Relaxed crystal structures

RbFeCl3 (Amm2), relaxed in r2SCAN+rVV10:
{"group": "Amm2", "cell": {"a": 5.703, "b": 6.968, "c": 12.261}, "sites": [["Rb", "2a", 0, 0, 0], ["Rb", "2b", 0.5, 0, 0.3349], ["Fe", "4c", 0.2263, 0, 0.6669], ["Cl", "2a", 0, 0, 0.4978], ["Cl", "2b", 0.5, 0, 0.827], ["Cl", "4d", 0, 0.2498, 0.2521], ["Cl", "4e", 0.5, 0.2404, 0.5876]]}

RbFeF3 (P4/mmm), relaxed in r2SCAN+rVV10:
{"group": "P4/mmm", "cell": {"a": 4.203, "c": 4.036}, "sites": [["Rb", "1d", 0.5, 0.5, 0.5], ["Fe", "1a", 0, 0, 0], ["F", "2f", 0, 0.5, 0], ["F", "1b", 0, 0, 0.5]]}

RbFeF3 (R-3m), relaxed in r2SCAN+rVV10:
{"group": "R-3m", "cell": {"a": 5.956, "c": 28.693}, "sites": [["Rb", "6c", 0, 0, 0.1301], ["Rb", "6c", 0, 0, 0.2876], ["Fe", "3a", 0, 0, 0], ["Fe", "3b", 0, 0, 0.5], ["Fe", "6c", 0, 0, 0.4101], ["F", "18h", 0.4914, 0.5086, 0.1215], ["F", "18h", 0.5016, 0.4984, 0.2928]]}

CsFeF3 (C2/m), relaxed in r2SCAN+rVV10:
{"group": "C2/m", "cell": {"a": 10.557, "b": 6.205, "c": 10.407, "beta": 108.92}, "sites": [["Cs", "4i", 0.1253, 0, 0.3882], ["Cs", "4i", 0.2911, 0, 0.8614], ["Fe", "2a", 0, 0, 0], ["Fe", "2d", 0.5, 0, 0.5], ["Fe", "4i", 0.404, 0, 0.2217], ["F", "4i", 0.6033, 0, 0.3708], ["F", "8j", 0.3753, 0.219, 0.3594], ["F", "4i", 0.1935, 0, 0.1125], ["F", "8j", 0.9529, 0.2508, 0.121]]}

CsFeF3 (C2/m), relaxed in r2SCAN+U:
{"group": "C2/m", "cell": {"a": 10.656, "b": 6.263, "c": 10.582, "beta": 108.8}, "sites": [["Cs", "4i", 0.1258, 0, 0.3866], ["Cs", "4i", 0.2899, 0, 0.8592], ["Fe", "2a", 0, 0, 0], ["Fe", "2d", 0.5, 0, 0.5], ["Fe", "4i", 0.4038, 0, 0.2188], ["F", "4i", 0.6015, 0, 0.3704], ["F", "8j", 0.3779, 0.2156, 0.3594], ["F", "4i", 0.1939, 0, 0.1114], ["F", "8j", 0.9525, 0.25, 0.1197]]}

NaFeF3 (Cmcm), relaxed in r2SCAN+rVV10:
{"group": "Cmcm", "cell": {"a": 3.109, "b": 10.078, "c": 7.288}, "sites": [["Na", "4c", 0, 0.2485, 0.25], ["Fe", "4a", 0, 0, 0], ["F", "4c", 0, 0.9141, 0.25], ["F", "8f", 0, 0.6318, 0.4426]]}

RbFeF3 (C2/m), relaxed in r2SCAN+rVV10:
{"group": "C2/m", "cell": {"a": 10.229, "b": 6.005, "c": 10.157, "beta": 109}, "sites": [["Rb", "4i", 0.1267, 0, 0.3894], ["Rb", "4i", 0.2905, 0, 0.8621], ["Fe", "2a", 0, 0, 0], ["Fe", "2d", 0.5, 0, 0.5], ["Fe", "4i", 0.4061, 0, 0.2296], ["F", "4i", 0.6123, 0, 0.3712], ["F", "8j", 0.3722, 0.2357, 0.3626], ["F", "4i", 0.1976, 0, 0.1172], ["F", "8j", 0.9542, 0.2511, 0.1225]]}

LiFeCl3 (Fddd), relaxed in r2SCAN+rVV10:
{"group": "Fddd", "origin": 2, "cell": {"a": 7.162, "b": 10.243, "c": 21.141}, "sites": [["Li", "16g", 0.125, 0.125, 0.8754], ["Fe", "16g", 0.125, 0.125, 0.7089], ["Cl", "16e", 0.8642, 0.125, 0.125], ["Cl", "32h", 0.6313, 0.3664, 0.0411]]}

LiFeCl3 (Amm2), relaxed in r2SCAN+rVV10:
{"group": "Amm2", "cell": {"a": 10.789, "b": 7.225, "c": 10.108}, "sites": [["Li", "8f", 0.1655, 0.2411, 0], ["Fe", "2a", 0, 0, 0.252], ["Fe", "2b", 0.5, 0, 0.6271], ["Fe", "4c", 0.3261, 0, 0.236], ["Cl", "2a", 0, 0, 0.0076], ["Cl", "2a", 0, 0, 0.4945], ["Cl", "4c", 0.3263, 0, 0.008], ["Cl", "4c", 0.3291, 0, 0.4857], ["Cl", "4e", 0.5, 0.2352, 0.25], ["Cl", "8f", 0.1645, 0.2397, 0.2515]]}

LiFeCl3 (Amm2), relaxed in r2SCAN+U:
{"group": "Amm2", "cell": {"a": 11.05, "b": 7.304, "c": 10.255}, "sites": [["Li", "8f", 0.1683, 0.238, 0], ["Fe", "2a", 0, 0, 0.2549], ["Fe", "2b", 0.5, 0, 0.6228], ["Fe", "4c", 0.3283, 0, 0.2367], ["Cl", "2a", 0, 0, 0.0148], ["Cl", "2a", 0, 0, 0.4917], ["Cl", "4c", 0.3234, 0, 0.0089], ["Cl", "4c", 0.3274, 0, 0.4891], ["Cl", "4e", 0.5, 0.2359, 0.2531], ["Cl", "8f", 0.1665, 0.2359, 0.253]]}
